Relaxed point defects in CTiVGa (P63mc)

Each is one defect in a periodic cell, named by the atoms that it adds and removes. Nearby atoms may have rearranged, and its site needn't be the most stable one. Unless it was free, the lattice is the bulk crystal's, which may come from another functional.

One Ga vacancy (C24Ga23Ti24V24, net moment 0.8 μB), relaxed in r2SCAN:
95
Lattice="0 -10.2968 0 -8.9173 -5.1484 0 0 0 -13.156" pbc="T T T"
Ti -5.943 -13.727 -11.972
Ti -7.428 -11.154 -11.972
Ti -4.455 -11.153 -11.973
Ti -5.945 -8.581 -11.97
Ti -2.974 -8.579 -11.972
Ti 0 -8.581 -11.981
Ti -7.432 -6.009 -11.972
Ti -4.462 -6.004 -11.973
Ti -1.489 -6.006 -11.972
Ti -2.972 -3.432 -11.97
Ti 0 -3.436 -11.973
Ti -1.485 -0.86 -11.972
Ga -5.94 -12.01 -9.76
Ga -7.43 -9.438 -9.76
Ga -4.46 -9.438 -9.76
Ga -1.486 -9.438 -9.762
Ga -5.945 -6.866 -9.76
Ga -2.977 -6.862 -9.76
Ga 0 -6.865 -9.762
Ga -7.432 -4.29 -9.762
Ga -4.457 -4.29 -9.76
Ga -1.487 -4.29 -9.76
Ga -2.972 -1.717 -9.76
Ga 0 -1.721 -9.76
V -5.944 -13.727 -7.661
V -7.429 -11.155 -7.661
V -4.455 -11.153 -7.661
V -5.945 -8.581 -7.661
V -2.974 -8.578 -7.661
V 0 -8.581 -7.661
V -7.432 -6.009 -7.661
V -4.462 -6.004 -7.661
V -1.489 -6.006 -7.661
V -2.972 -3.432 -7.661
V 0 -3.437 -7.661
V -1.485 -0.86 -7.661
C -7.431 -12.871 -6.581
C -4.457 -12.869 -6.579
C -5.943 -10.297 -6.579
C -2.965 -10.292 -6.576
C -7.432 -7.725 -6.579
C -4.46 -7.721 -6.579
C -1.486 -7.723 -6.581
C 0 -5.157 -6.576
C -5.952 -5.144 -6.576
C -2.975 -5.148 -6.579
C -1.485 -2.576 -6.579
C 0 0 -6.581
Ti -5.944 -12.012 -5.382
Ti -7.428 -9.441 -5.384
Ti -4.458 -9.435 -5.384
Ti -1.487 -9.439 -5.386
Ti -5.948 -6.866 -5.384
Ti -2.973 -6.864 -5.382
Ti 0 -6.864 -5.386
Ti -7.43 -4.291 -5.386
Ti -4.459 -4.287 -5.384
Ti -1.489 -4.293 -5.384
Ti -2.969 -1.717 -5.384
Ti 0 -1.717 -5.382
Ga -6.018 -13.741 -3.18
Ga -7.478 -11.212 -3.18
Ga -4.468 -11.16 -3.182
Ga -1.46 -11.086 -3.18
Ga -5.945 -8.581 -3.184
Ga -2.899 -8.592 -3.18
Ga -1.439 -6.064 -3.18
Ga -4.449 -6.012 -3.182
Ga -7.458 -5.937 -3.18
Ga -2.972 -3.432 -3.184
Ga 0 -3.421 -3.182
V -5.951 -12.017 -1.095
V -7.424 -9.432 -1.092
V -4.467 -9.436 -1.092
V -1.495 -9.444 -1.083
V -5.943 -6.873 -1.092
V -2.966 -6.868 -1.095
V 0 -6.854 -1.083
V -7.422 -4.295 -1.083
V -4.45 -4.288 -1.092
V -1.493 -4.284 -1.092
V -2.975 -1.725 -1.092
V 0 -1.709 -1.095
C -7.429 -12.87 -0.018
C -5.944 -10.297 -0.014
C -2.963 -10.291 -0.025
C -7.432 -7.723 -0.014
C -4.459 -7.722 -0.014
C -1.488 -7.721 -0.018
C 0 -5.159 -0.025
C -5.954 -5.143 -0.025
C -2.973 -5.149 -0.014
C -4.459 -2.573 -0.014
C -1.485 -2.575 -0.014
C 0 -0.002 -0.018
